Relaxed structures from a DFT study of a neutral Ge atom on Si's site in clean Si(111)-2×2 with adatoms

They can include metastable forms and reference structures, such as a clean host or a free molecule. Learned potentials proposed many of the starting structures, and made any amorphous part.

A slab (GeH12Si122), relaxed in r2SCAN+rVV10 with the first 36 atoms held:
135
Lattice="13.3149 0 0 6.6575 11.5311 0 0 0 27.5" pbc="T T F"
H 4.438 0 6
H 11.096 0 6
H 1.11 1.922 6
H 7.767 1.922 6
H 4.438 3.844 6
H 11.096 3.844 6
H 7.767 5.766 6
H 14.425 5.766 6
H 4.438 7.687 6
H 11.096 7.687 6
H 7.767 9.609 6
H 14.425 9.609 6
Si 4.438 0 7.49
Si 11.096 0 7.49
Si 1.11 1.922 7.49
Si 7.767 1.922 7.49
Si 4.438 3.844 7.49
Si 11.096 3.844 7.49
Si 7.767 5.766 7.49
Si 14.425 5.766 7.49
Si 4.438 7.687 7.49
Si 11.096 7.687 7.49
Si 7.767 9.609 7.49
Si 14.425 9.609 7.49
Si 0 0 8.275
Si 6.657 0 8.275
Si 3.329 1.922 8.275
Si 9.986 1.922 8.275
Si 6.658 3.844 8.275
Si 13.315 3.844 8.275
Si 3.329 5.766 8.275
Si 9.986 5.766 8.275
Si 6.657 7.687 8.275
Si 13.315 7.687 8.275
Si 9.986 9.609 8.275
Si 16.644 9.609 8.275
Si 0.004 0.008 10.621
Si 3.321 1.922 10.621
Si 9.986 1.922 10.634
Si 13.319 3.836 10.621
Si 6.662 3.851 10.621
Si 3.329 5.766 10.633
Si 9.977 5.765 10.621
Si 6.661 7.681 10.621
Si 13.319 7.694 10.621
Si 9.986 9.609 10.633
Si 16.635 9.61 10.621
Si 13.319 11.524 10.621
Si 2.218 0.002 11.423
Si 8.876 -0.001 11.425
Si 5.549 1.922 11.363
Si 12.206 1.922 11.425
Si 2.218 3.842 11.423
Si 8.876 3.845 11.425
Si 5.549 5.766 11.423
Si 12.205 5.764 11.363
Si 8.876 7.686 11.423
Si 15.533 7.689 11.423
Si 12.207 9.609 11.423
Si 18.862 9.611 11.363
Si 5.55 1.922 13.695
Si 12.204 5.763 13.695
Si 18.862 9.611 13.694
Si 2.215 0.007 13.785
Si 12.213 1.922 13.788
Si 2.215 3.837 13.785
Si 8.873 3.85 13.788
Si 5.556 5.766 13.785
Si 8.872 7.68 13.785
Si 15.53 7.695 13.784
Si 12.213 9.61 13.785
Si 15.53 11.525 13.788
Si 4.454 0.027 14.526
Si 7.738 1.922 14.533
Si 4.454 3.816 14.525
Si 11.11 3.869 14.533
Si 14.393 5.766 14.526
Si 4.454 7.715 14.525
Si 11.112 7.66 14.525
Si 7.735 9.609 14.525
Si 17.768 11.506 14.532
Si 1.11 1.922 14.606
Si 7.767 5.766 14.606
Si 14.424 9.609 14.606
Si 4.476 0.07 16.879
Si 7.69 1.923 16.89
Si 4.477 3.775 16.879
Si 11.134 3.911 16.89
Si 14.345 5.768 16.879
Si 11.136 7.619 16.878
Si 4.478 7.756 16.879
Si 7.687 9.609 16.879
Si 17.792 11.465 16.89
Si 1.109 1.923 16.979
Si 7.766 5.767 16.979
Si 14.424 9.61 16.979
Si 9.986 1.922 17.328
Si 3.329 5.766 17.297
Si 9.986 9.609 17.297
Si 0.005 0.005 17.792
Si 3.322 1.922 17.793
Si 13.32 3.841 17.792
Si 6.658 3.851 17.792
Si 9.98 5.769 17.792
Si 6.66 7.683 17.793
Si 13.318 7.693 17.793
Si 16.637 9.607 17.792
Si 13.315 11.525 17.793
Si 9.983 1.928 19.617
Si 16.641 5.77 19.573
Si 9.984 9.616 19.573
Si 6.578 0.124 20.194
Si 3.479 1.926 20.194
Si 6.576 3.725 20.193
Si 13.248 3.975 20.194
Si 10.13 5.777 20.193
Si 13.237 7.559 20.193
Si 6.581 7.82 20.194
Si 16.788 9.605 20.193
Si 6.589 11.405 20.193
Si 8.921 0.08 20.688
Si 12.115 1.924 20.687
Si 8.919 3.771 20.687
Si 2.279 3.943 20.701
Si 5.433 5.772 20.701
Si 15.585 7.591 20.701
Si 8.929 7.791 20.701
Si 12.091 9.607 20.701
Si 8.935 11.439 20.701
Si 5.55 1.924 21.311
Si 12.203 5.765 21.31
Si 18.86 9.614 21.31
Si 16.642 5.769 21.978
Si 9.985 9.611 21.978
Ge 9.985 1.924 22.113

A slab (GeH12Si122), relaxed in r2SCAN+rVV10 with the first 36 atoms held:
135
Lattice="13.3149 0 0 6.6575 11.5311 0 0 0 27.5" pbc="T T F"
H 4.438 0 6
H 11.096 0 6
H 1.11 1.922 6
H 7.767 1.922 6
H 4.438 3.844 6
H 11.096 3.844 6
H 7.767 5.766 6
H 14.425 5.766 6
H 4.438 7.687 6
H 11.096 7.687 6
H 7.767 9.609 6
H 14.425 9.609 6
Si 4.438 0 7.49
Si 11.096 0 7.49
Si 1.11 1.922 7.49
Si 7.767 1.922 7.49
Si 4.438 3.844 7.49
Si 11.096 3.844 7.49
Si 7.767 5.766 7.49
Si 14.425 5.766 7.49
Si 4.438 7.687 7.49
Si 11.096 7.687 7.49
Si 7.767 9.609 7.49
Si 14.425 9.609 7.49
Si 0 0 8.275
Si 6.657 0 8.275
Si 3.329 1.922 8.275
Si 9.986 1.922 8.275
Si 6.658 3.844 8.275
Si 13.315 3.844 8.275
Si 3.329 5.766 8.275
Si 9.986 5.766 8.275
Si 6.657 7.687 8.275
Si 13.315 7.687 8.275
Si 9.986 9.609 8.275
Si 16.644 9.609 8.275
Si 0.004 0.008 10.621
Si 3.32 1.922 10.621
Si 9.986 1.922 10.634
Si 13.319 3.836 10.621
Si 6.662 3.851 10.621
Si 3.329 5.766 10.634
Si 9.977 5.766 10.621
Si 6.661 7.681 10.621
Si 13.319 7.695 10.621
Si 9.986 9.609 10.634
Si 16.635 9.61 10.621
Si 13.319 11.524 10.621
Si 2.218 0.001 11.424
Si 8.876 -0.001 11.425
Si 5.548 1.922 11.362
Si 12.207 1.922 11.425
Si 2.218 3.842 11.424
Si 8.876 3.845 11.425
Si 5.55 5.766 11.424
Si 12.205 5.766 11.362
Si 8.875 7.686 11.424
Si 15.533 7.689 11.424
Si 5.548 9.61 11.362
Si 12.207 9.61 11.424
Si 5.549 1.922 13.692
Si 12.205 5.765 13.692
Si 5.547 9.61 13.693
Si 2.215 0.007 13.786
Si 12.213 1.922 13.787
Si 15.529 3.837 13.785
Si 8.873 3.85 13.787
Si 5.556 5.766 13.786
Si 8.872 7.68 13.786
Si 15.53 7.694 13.786
Si 12.214 9.611 13.785
Si 15.53 11.525 13.787
Si 4.455 0.028 14.527
Si 7.735 1.922 14.53
Si 4.453 3.816 14.524
Si 11.112 3.871 14.53
Si 14.392 5.765 14.527
Si 4.455 7.715 14.527
Si 11.112 7.661 14.524
Si 7.735 9.609 14.527
Si 17.769 11.504 14.53
Si 1.109 1.921 14.608
Si 7.768 5.765 14.609
Si 14.425 9.609 14.608
Si 4.478 0.07 16.882
Si 7.686 1.922 16.885
Si 4.474 3.775 16.878
Si 11.136 3.914 16.885
Si 14.344 5.766 16.882
Si 11.137 7.622 16.877
Si 4.478 7.757 16.881
Si 7.687 9.61 16.881
Si 17.79 11.468 16.885
Si 1.108 1.921 16.981
Si 7.767 5.766 16.983
Si 14.426 9.61 16.981
Si 9.982 1.929 17.316
Si 3.328 5.766 17.301
Si 9.986 9.61 17.301
Si 0.002 0.004 17.796
Si 3.322 1.922 17.795
Si 6.655 3.848 17.792
Si 13.318 3.839 17.796
Si 9.983 5.77 17.792
Si 6.66 7.683 17.794
Si 13.318 7.693 17.795
Si 16.639 9.61 17.796
Si 13.318 11.526 17.796
Si 10.007 1.887 19.591
Si 16.632 5.77 19.577
Si 9.989 9.622 19.577
Si 6.59 0.126 20.197
Si 3.472 1.923 20.197
Si 6.536 3.713 20.188
Si 13.24 3.965 20.197
Si 10.16 5.806 20.188
Si 13.242 7.565 20.196
Si 6.586 7.811 20.195
Si 16.795 9.6 20.197
Si 6.59 11.395 20.197
Si 8.939 0.078 20.711
Si 12.107 1.907 20.711
Ge 8.917 3.774 20.741
Si 15.587 3.939 20.705
Si 5.425 5.769 20.706
Si 15.586 7.594 20.706
Si 8.936 7.796 20.706
Si 12.097 9.612 20.705
Si 8.932 11.439 20.706
Si 5.54 1.914 21.32
Si 12.217 5.769 21.32
Si 5.552 9.603 21.317
Si 10.004 1.892 22.002
Si 16.636 5.767 21.983
Si 9.989 9.616 21.983

A slab (GeH12Si122), relaxed in r2SCAN+rVV10 with the first 36 atoms held:
135
Lattice="13.3149 0 0 6.6575 11.5311 0 0 0 27.5" pbc="T T F"
H 4.438 0 6
H 11.096 0 6
H 1.11 1.922 6
H 7.767 1.922 6
H 4.438 3.844 6
H 11.096 3.844 6
H 7.767 5.766 6
H 14.425 5.766 6
H 4.438 7.687 6
H 11.096 7.687 6
H 7.767 9.609 6
H 14.425 9.609 6
Si 4.438 0 7.49
Si 11.096 0 7.49
Si 1.11 1.922 7.49
Si 7.767 1.922 7.49
Si 4.438 3.844 7.49
Si 11.096 3.844 7.49
Si 7.767 5.766 7.49
Si 14.425 5.766 7.49
Si 4.438 7.687 7.49
Si 11.096 7.687 7.49
Si 7.767 9.609 7.49
Si 14.425 9.609 7.49
Si 0 0 8.275
Si 6.657 0 8.275
Si 3.329 1.922 8.275
Si 9.986 1.922 8.275
Si 6.658 3.844 8.275
Si 13.315 3.844 8.275
Si 3.329 5.766 8.275
Si 9.986 5.766 8.275
Si 6.657 7.687 8.275
Si 13.315 7.687 8.275
Si 9.986 9.609 8.275
Si 16.644 9.609 8.275
Si 0.004 0.008 10.621
Si 3.32 1.922 10.621
Si 9.986 1.922 10.634
Si 13.319 3.837 10.621
Si 6.662 3.851 10.621
Si 3.329 5.766 10.634
Si 9.977 5.766 10.621
Si 6.662 7.68 10.621
Si 13.319 7.695 10.621
Si 9.986 9.609 10.634
Si 16.635 9.61 10.621
Si 13.319 11.524 10.621
Si 2.218 0.002 11.425
Si 5.548 1.922 11.361
Si 12.207 1.922 11.425
Si 2.218 3.842 11.425
Si 8.876 3.845 11.425
Si 5.55 5.766 11.425
Si 12.205 5.766 11.361
Si 8.876 7.686 11.425
Si 15.533 7.689 11.425
Si 5.548 9.609 11.361
Si 12.207 9.61 11.425
Si 15.533 11.53 11.425
Si 5.548 1.922 13.691
Si 12.205 5.766 13.692
Si 5.548 9.609 13.692
Si 2.215 0.007 13.786
Si 12.213 1.922 13.787
Si 2.215 3.837 13.787
Si 8.872 3.851 13.786
Si 5.556 5.766 13.787
Si 8.872 7.681 13.787
Si 15.53 7.695 13.787
Si 12.213 9.61 13.787
Si 15.53 11.524 13.787
Si 4.454 0.028 14.528
Si 7.735 1.922 14.528
Si 4.454 3.816 14.527
Si 11.112 3.872 14.527
Si 14.392 5.766 14.527
Si 4.454 7.715 14.527
Si 11.112 7.66 14.527
Si 7.735 9.61 14.527
Si 17.769 11.503 14.527
Si 1.11 1.922 14.609
Si 7.767 5.765 14.609
Si 14.424 9.609 14.609
Si 4.478 0.069 16.882
Si 7.687 1.923 16.882
Si 4.478 3.775 16.882
Si 11.135 3.913 16.882
Si 14.345 5.766 16.881
Si 11.136 7.619 16.881
Si 4.478 7.757 16.881
Si 7.687 9.61 16.881
Si 17.793 11.462 16.881
Si 1.109 1.923 16.983
Si 7.767 5.766 16.983
Si 14.424 9.61 16.983
Si 9.986 1.922 17.302
Si 3.329 5.765 17.302
Si 9.986 9.609 17.302
Si 0.002 0.005 17.796
Si 3.323 1.922 17.796
Si 6.66 3.849 17.796
Si 13.317 3.84 17.796
Si 9.981 5.766 17.796
Si 6.66 7.684 17.796
Si 13.317 7.692 17.796
Si 16.639 9.609 17.796
Si 13.317 11.527 17.797
Si 9.985 1.927 19.577
Si 16.64 5.772 19.577
Si 9.983 9.614 19.577
Si 6.593 0.112 20.195
Si 3.456 1.925 20.194
Si 6.591 3.735 20.194
Si 13.235 3.975 20.198
Si 10.138 5.773 20.197
Si 13.24 7.556 20.197
Si 6.584 7.823 20.198
Si 16.795 9.609 20.197
Si 19.89 11.404 20.197
Si 8.936 0.092 20.701
Si 12.093 1.924 20.706
Si 8.934 3.758 20.701
Si 15.581 3.943 20.701
Si 5.439 5.774 20.701
Si 15.588 7.595 20.707
Si 8.931 7.786 20.706
Si 12.096 9.604 20.701
Si 8.923 11.438 20.701
Si 12.205 5.767 21.32
Si 18.862 9.611 21.32
Ge 5.547 1.923 21.413
Si 9.983 1.924 21.981
Si 3.328 5.766 21.981
Si 9.986 9.613 21.981

A slab (GeH12Si122), relaxed in r2SCAN+rVV10 with the first 36 atoms held:
135
Lattice="13.3149 0 0 6.6575 11.5311 0 0 0 27.5" pbc="T T F"
H 4.438 0 6
H 11.096 0 6
H 1.11 1.922 6
H 7.767 1.922 6
H 4.438 3.844 6
H 11.096 3.844 6
H 7.767 5.766 6
H 14.425 5.766 6
H 4.438 7.687 6
H 11.096 7.687 6
H 7.767 9.609 6
H 14.425 9.609 6
Si 4.438 0 7.49
Si 11.096 0 7.49
Si 1.11 1.922 7.49
Si 7.767 1.922 7.49
Si 4.438 3.844 7.49
Si 11.096 3.844 7.49
Si 7.767 5.766 7.49
Si 14.425 5.766 7.49
Si 4.438 7.687 7.49
Si 11.096 7.687 7.49
Si 7.767 9.609 7.49
Si 14.425 9.609 7.49
Si 0 0 8.275
Si 6.657 0 8.275
Si 3.329 1.922 8.275
Si 9.986 1.922 8.275
Si 6.658 3.844 8.275
Si 13.315 3.844 8.275
Si 3.329 5.766 8.275
Si 9.986 5.766 8.275
Si 6.657 7.687 8.275
Si 13.315 7.687 8.275
Si 9.986 9.609 8.275
Si 16.644 9.609 8.275
Si 0.005 0.007 10.621
Si 3.319 1.922 10.62
Si 9.986 1.922 10.634
Si 13.319 3.837 10.621
Si 6.661 3.852 10.621
Si 3.329 5.766 10.634
Si 9.977 5.766 10.621
Si 6.662 7.679 10.62
Si 13.32 7.696 10.62
Si 9.986 9.609 10.634
Si 16.635 9.609 10.621
Si 13.319 11.524 10.621
Si 2.218 0.001 11.426
Si 5.546 1.922 11.36
Si 12.207 1.922 11.424
Si 2.218 3.843 11.426
Si 8.876 3.845 11.424
Si 5.549 5.766 11.426
Si 12.206 5.767 11.36
Si 8.876 7.686 11.426
Si 15.533 7.689 11.426
Si 5.549 9.608 11.36
Si 12.207 9.609 11.426
Si 15.533 11.53 11.424
Si 5.544 1.922 13.689
Si 12.207 5.769 13.689
Si 5.55 9.606 13.689
Si 2.215 0.007 13.788
Si 12.214 1.922 13.786
Si 2.215 3.837 13.788
Si 8.872 3.851 13.786
Si 5.555 5.766 13.788
Si 8.873 7.681 13.788
Si 15.53 7.694 13.788
Si 12.213 9.609 13.788
Si 15.53 11.524 13.786
Si 4.454 0.028 14.53
Si 7.731 1.922 14.521
Si 4.455 3.816 14.53
Si 11.114 3.875 14.521
Si 14.392 5.765 14.53
Si 4.454 7.715 14.53
Si 11.112 7.66 14.53
Si 7.735 9.61 14.53
Si 17.771 11.5 14.521
Si 1.11 1.922 14.609
Si 7.767 5.766 14.609
Si 14.424 9.609 14.609
Si 4.479 0.069 16.886
Si 7.681 1.922 16.875
Si 4.48 3.775 16.885
Si 11.138 3.918 16.875
Si 14.344 5.765 16.886
Si 11.134 7.617 16.885
Si 17.791 7.758 16.886
Si 7.686 9.612 16.886
Si 17.796 11.457 16.875
Si 1.11 1.923 16.983
Si 7.766 5.767 16.983
Si 14.424 9.609 16.983
Si 9.986 1.922 17.246
Si 3.329 5.765 17.305
Si 9.986 9.609 17.305
Si 13.317 0.008 17.801
Si 3.324 1.922 17.799
Si 13.317 3.837 17.801
Si 6.663 3.85 17.801
Si 9.978 5.764 17.801
Si 6.659 7.684 17.799
Si 13.317 7.692 17.799
Si 16.635 9.612 17.801
Si 13.32 11.526 17.801
Ge 9.984 1.927 19.549
Si 16.641 5.771 19.581
Si 9.984 9.614 19.581
Si 6.582 0.125 20.205
Si 3.475 1.925 20.2
Si 6.581 3.722 20.205
Si 13.245 3.972 20.205
Si 10.13 5.772 20.205
Si 13.239 7.562 20.2
Si 6.583 7.816 20.2
Si 16.787 9.61 20.205
Si 6.586 11.407 20.205
Si 8.921 0.08 20.741
Si 12.114 1.924 20.741
Si 8.92 3.77 20.742
Si 2.276 3.942 20.709
Si 5.434 5.769 20.709
Si 15.587 7.593 20.71
Si 8.931 7.788 20.709
Si 12.092 9.609 20.709
Si 8.932 11.438 20.71
Si 5.546 1.924 21.319
Si 12.205 5.768 21.319
Si 5.548 9.61 21.32
Si 9.985 1.924 22.003
Si 16.643 5.768 21.986
Si 9.985 9.611 21.986

A slab (GeH12Si122), relaxed in r2SCAN+rVV10 with the first 36 atoms held:
135
Lattice="13.3149 0 0 6.6575 11.5311 0 0 0 27.5" pbc="T T F"
H 4.438 0 6
H 11.096 0 6
H 1.11 1.922 6
H 7.767 1.922 6
H 4.438 3.844 6
H 11.096 3.844 6
H 7.767 5.766 6
H 14.425 5.766 6
H 4.438 7.687 6
H 11.096 7.687 6
H 7.767 9.609 6
H 14.425 9.609 6
Si 4.438 0 7.49
Si 11.096 0 7.49
Si 1.11 1.922 7.49
Si 7.767 1.922 7.49
Si 4.438 3.844 7.49
Si 11.096 3.844 7.49
Si 7.767 5.766 7.49
Si 14.425 5.766 7.49
Si 4.438 7.687 7.49
Si 11.096 7.687 7.49
Si 7.767 9.609 7.49
Si 14.425 9.609 7.49
Si 0 0 8.275
Si 6.657 0 8.275
Si 3.329 1.922 8.275
Si 9.986 1.922 8.275
Si 6.658 3.844 8.275
Si 13.315 3.844 8.275
Si 3.329 5.766 8.275
Si 9.986 5.766 8.275
Si 6.657 7.687 8.275
Si 13.315 7.687 8.275
Si 9.986 9.609 8.275
Si 16.644 9.609 8.275
Si 0.004 0.008 10.621
Si 3.32 1.922 10.621
Si 9.986 1.922 10.634
Si 13.319 3.837 10.62
Si 6.662 3.851 10.621
Si 3.328 5.766 10.634
Si 9.978 5.766 10.621
Si 6.661 7.68 10.621
Si 13.319 7.695 10.621
Si 9.986 9.61 10.634
Si 16.635 9.609 10.621
Si 13.319 11.524 10.621
Si 2.218 0.002 11.425
Si 5.548 1.922 11.362
Si 12.207 1.922 11.425
Si 2.217 3.842 11.423
Si 8.876 3.845 11.425
Si 5.55 5.766 11.425
Si 12.205 5.766 11.362
Si 8.876 7.686 11.424
Si 15.533 7.689 11.425
Si 5.548 9.61 11.362
Si 12.207 9.61 11.425
Si 15.533 11.529 11.423
Si 5.548 1.922 13.693
Si 12.206 5.766 13.692
Si 5.548 9.61 13.692
Si 2.215 0.007 13.787
Si 12.213 1.922 13.787
Si 15.528 3.837 13.785
Si 8.873 3.851 13.787
Si 5.556 5.766 13.787
Si 8.873 7.681 13.785
Si 15.53 7.695 13.787
Si 12.213 9.61 13.787
Si 15.531 11.523 13.785
Si 4.454 0.028 14.529
Si 7.737 1.92 14.525
Si 4.452 3.817 14.525
Si 11.112 3.872 14.528
Si 14.393 5.766 14.528
Si 4.454 7.716 14.528
Si 11.111 7.66 14.527
Si 7.735 9.609 14.527
Si 17.769 11.504 14.528
Si 1.11 1.922 14.609
Si 7.768 5.767 14.607
Si 14.424 9.61 14.609
Si 4.477 0.068 16.883
Si 7.689 1.918 16.879
Si 4.473 3.775 16.879
Si 11.136 3.913 16.883
Si 14.346 5.766 16.883
Si 11.135 7.617 16.881
Si 17.792 7.757 16.883
Si 7.687 9.609 16.882
Si 17.792 11.463 16.882
Si 1.11 1.922 16.983
Si 7.768 5.769 16.981
Si 14.423 9.61 16.983
Si 9.987 1.922 17.307
Si 3.329 5.766 17.307
Si 9.986 9.608 17.303
Si 0.003 0.004 17.795
Si 3.324 1.921 17.799
Si 6.659 3.848 17.771
Si 13.318 3.84 17.797
Si 9.981 5.765 17.798
Si 6.658 7.684 17.799
Si 13.316 7.692 17.795
Si 16.637 9.611 17.797
Si 13.316 11.527 17.799
Si 9.995 1.924 19.584
Si 16.633 5.778 19.584
Si 9.98 9.608 19.579
Si 6.578 0.118 20.202
Si 3.468 1.915 20.202
Ge 6.576 3.709 20.221
Si 13.242 3.971 20.198
Si 10.143 5.772 20.2
Si 13.236 7.559 20.195
Si 6.581 7.827 20.201
Si 16.788 9.613 20.198
Si 19.895 11.402 20.196
Si 8.931 0.099 20.707
Si 12.104 1.918 20.708
Si 8.965 3.75 20.726
Si 15.589 3.942 20.707
Si 5.417 5.797 20.726
Si 15.577 7.602 20.708
Si 8.929 7.782 20.711
Si 12.09 9.602 20.705
Si 8.924 11.431 20.705
Si 12.212 5.766 21.321
Si 18.858 9.616 21.321
Si 5.519 1.875 21.361
Si 10.003 1.915 21.991
Si 16.626 5.779 21.991
Si 9.984 9.609 21.985

A slab (GeH12Si122), relaxed in r2SCAN+rVV10 with the first 36 atoms held:
135
Lattice="13.3149 0 0 6.6575 11.5311 0 0 0 27.5" pbc="T T F"
H 4.438 0 6
H 11.096 0 6
H 1.11 1.922 6
H 7.767 1.922 6
H 4.438 3.844 6
H 11.096 3.844 6
H 7.767 5.766 6
H 14.425 5.766 6
H 4.438 7.687 6
H 11.096 7.687 6
H 7.767 9.609 6
H 14.425 9.609 6
Si 4.438 0 7.49
Si 11.096 0 7.49
Si 1.11 1.922 7.49
Si 7.767 1.922 7.49
Si 4.438 3.844 7.49
Si 11.096 3.844 7.49
Si 7.767 5.766 7.49
Si 14.425 5.766 7.49
Si 4.438 7.687 7.49
Si 11.096 7.687 7.49
Si 7.767 9.609 7.49
Si 14.425 9.609 7.49
Si 0 0 8.275
Si 6.657 0 8.275
Si 3.329 1.922 8.275
Si 9.986 1.922 8.275
Si 6.658 3.844 8.275
Si 13.315 3.844 8.275
Si 3.329 5.766 8.275
Si 9.986 5.766 8.275
Si 6.657 7.687 8.275
Si 13.315 7.687 8.275
Si 9.986 9.609 8.275
Si 16.644 9.609 8.275
Si 0.004 0.008 10.621
Si 3.318 1.922 10.62
Si 9.986 1.922 10.634
Si 13.319 3.837 10.621
Si 6.662 3.851 10.621
Si 3.329 5.766 10.634
Si 9.977 5.766 10.621
Si 6.662 7.679 10.62
Si 13.32 7.697 10.62
Si 9.986 9.609 10.634
Si 16.635 9.61 10.621
Si 13.319 11.524 10.621
Si 2.218 0.001 11.425
Si 8.876 -0.001 11.427
Si 5.546 1.922 11.359
Si 12.207 1.922 11.427
Si 2.218 3.843 11.425
Si 8.876 3.845 11.426
Si 5.549 5.765 11.425
Si 12.206 5.768 11.359
Si 8.876 7.686 11.425
Si 15.534 7.689 11.425
Si 5.549 9.608 11.359
Si 12.207 9.61 11.425
Si 5.543 1.922 13.688
Si 12.208 5.77 13.688
Si 5.55 9.605 13.688
Si 2.215 0.007 13.787
Si 12.214 1.922 13.79
Si 2.215 3.838 13.787
Si 8.872 3.851 13.789
Si 5.555 5.765 13.787
Si 8.873 7.681 13.787
Si 15.531 7.694 13.787
Si 12.213 9.61 13.787
Si 15.53 11.524 13.789
Si 4.453 0.028 14.529
Si 7.729 1.922 14.524
Si 4.454 3.816 14.529
Si 11.115 3.877 14.524
Si 14.393 5.766 14.529
Si 4.455 7.714 14.529
Si 11.112 7.66 14.529
Si 7.735 9.609 14.529
Si 17.772 11.498 14.524
Si 1.11 1.922 14.609
Si 7.767 5.766 14.609
Si 14.424 9.609 14.609
Si 4.473 0.069 16.884
Si 7.646 1.923 16.876
Si 4.473 3.776 16.884
Si 11.156 3.949 16.876
Si 14.348 5.77 16.884
Si 11.137 7.623 16.884
Si 4.479 7.752 16.884
Si 7.69 9.606 16.884
Si 17.814 11.427 16.875
Si 14.423 1.923 16.982
Si 7.767 5.765 16.982
Si 14.425 9.611 16.982
Ge 9.986 1.922 17.268
Si 3.329 5.765 17.305
Si 9.986 9.609 17.305
Si 0.011 0.001 17.801
Si 3.321 1.922 17.798
Si 13.326 3.844 17.801
Si 6.652 3.854 17.801
Si 9.98 5.776 17.801
Si 6.661 7.681 17.799
Si 13.319 7.695 17.798
Si 16.638 9.6 17.801
Si 13.309 11.522 17.801
Si 9.984 1.927 19.596
Si 16.641 5.771 19.581
Si 9.984 9.615 19.581
Si 6.585 0.129 20.203
Si 3.475 1.925 20.2
Si 6.583 3.718 20.203
Si 13.24 3.972 20.203
Si 10.132 5.768 20.203
Si 13.239 7.563 20.2
Si 6.583 7.816 20.2
Si 16.79 9.614 20.202
Si 19.896 11.407 20.202
Si 8.933 0.101 20.715
Si 12.09 1.924 20.715
Si 8.931 3.749 20.716
Si 15.588 3.942 20.71
Si 5.436 5.767 20.71
Si 15.588 7.596 20.71
Si 8.931 7.785 20.71
Si 12.094 9.612 20.71
Si 8.929 11.439 20.71
Si 5.546 1.924 21.32
Si 12.205 5.768 21.319
Si 5.548 9.61 21.319
Si 9.985 1.924 22.007
Si 16.642 5.768 21.987
Si 9.985 9.611 21.987

A slab (GeH12Si122), relaxed in r2SCAN+rVV10 with the first 36 atoms held:
135
Lattice="13.3149 0 0 6.6575 11.5311 0 0 0 27.5" pbc="T T F"
H 4.438 0 6
H 11.096 0 6
H 1.11 1.922 6
H 7.767 1.922 6
H 4.438 3.844 6
H 11.096 3.844 6
H 7.767 5.766 6
H 14.425 5.766 6
H 4.438 7.687 6
H 11.096 7.687 6
H 7.767 9.609 6
H 14.425 9.609 6
Si 4.438 0 7.49
Si 11.096 0 7.49
Si 1.11 1.922 7.49
Si 7.767 1.922 7.49
Si 4.438 3.844 7.49
Si 11.096 3.844 7.49
Si 7.767 5.766 7.49
Si 14.425 5.766 7.49
Si 4.438 7.687 7.49
Si 11.096 7.687 7.49
Si 7.767 9.609 7.49
Si 14.425 9.609 7.49
Si 0 0 8.275
Si 6.657 0 8.275
Si 3.329 1.922 8.275
Si 9.986 1.922 8.275
Si 6.658 3.844 8.275
Si 13.315 3.844 8.275
Si 3.329 5.766 8.275
Si 9.986 5.766 8.275
Si 6.657 7.687 8.275
Si 13.315 7.687 8.275
Si 9.986 9.609 8.275
Si 16.644 9.609 8.275
Si 0.004 0.008 10.621
Si 3.32 1.922 10.621
Si 9.986 1.922 10.634
Si 13.318 3.837 10.62
Si 6.662 3.851 10.621
Si 3.329 5.766 10.634
Si 9.977 5.766 10.621
Si 6.662 7.68 10.621
Si 13.319 7.695 10.621
Si 9.987 9.611 10.633
Si 16.635 9.608 10.62
Si 13.319 11.524 10.621
Si 2.218 0.002 11.425
Si 5.548 1.922 11.363
Si 12.207 1.922 11.425
Si 8.876 3.845 11.426
Si 15.532 3.842 11.423
Si 5.55 5.766 11.426
Si 12.205 5.766 11.362
Si 8.876 7.688 11.422
Si 15.533 7.689 11.425
Si 5.548 9.609 11.362
Si 12.207 9.61 11.425
Si 15.534 11.528 11.423
Si 5.548 1.922 13.694
Si 12.205 5.766 13.693
Si 5.548 9.609 13.693
Si 2.215 0.007 13.787
Si 12.213 1.922 13.787
Si 15.527 3.837 13.784
Si 8.873 3.851 13.788
Si 5.555 5.766 13.788
Si 8.874 7.683 13.783
Si 15.53 7.694 13.787
Si 12.213 9.61 13.787
Si 15.531 11.522 13.784
Si 4.454 0.028 14.53
Si 7.738 1.919 14.525
Si 4.45 3.817 14.525
Si 11.112 3.871 14.529
Si 14.392 5.766 14.529
Si 4.454 7.715 14.529
Si 11.112 7.66 14.528
Si 7.735 9.61 14.528
Si 17.769 11.503 14.528
Si 1.11 1.922 14.609
Si 7.769 5.769 14.604
Si 14.424 9.609 14.609
Si 4.478 0.071 16.885
Si 7.703 1.897 16.876
Si 4.448 3.775 16.876
Si 11.134 3.913 16.883
Si 14.339 5.767 16.884
Si 11.139 7.622 16.882
Si 4.478 7.756 16.883
Si 7.689 9.615 16.883
Si 17.797 11.458 16.883
Si 14.42 1.921 16.983
Si 7.783 5.795 16.973
Si 14.425 9.606 16.983
Si 9.995 1.917 17.307
Si 16.635 5.771 17.307
Si 9.987 9.611 17.305
Si 0.003 0.005 17.796
Si 3.316 1.92 17.8
Si 13.316 3.839 17.797
Ge 6.661 3.851 17.811
Si 9.987 5.771 17.797
Si 6.661 7.691 17.798
Si 13.317 7.693 17.796
Si 16.638 9.608 17.797
Si 13.318 11.52 17.8
Si 9.972 1.925 19.584
Si 3.33 5.76 19.585
Si 9.982 9.611 19.581
Si 6.583 0.126 20.205
Si 3.473 1.923 20.204
Si 13.238 3.97 20.198
Si 10.13 5.766 20.2
Si 13.237 7.559 20.197
Si 6.582 7.813 20.2
Si 16.789 9.609 20.198
Si 19.894 11.403 20.196
Si 6.577 3.711 20.255
Si 8.931 0.094 20.712
Si 12.092 1.92 20.707
Si 8.931 3.748 20.725
Si 15.585 3.94 20.712
Si 5.432 5.767 20.725
Si 15.585 7.593 20.707
Si 8.929 7.783 20.71
Si 12.092 9.607 20.708
Si 8.927 11.436 20.709
Si 5.537 1.905 21.34
Si 12.203 5.765 21.318
Si 18.86 9.609 21.318
Si 9.996 1.917 21.992
Si 16.631 5.774 21.992
Si 9.984 9.609 21.987
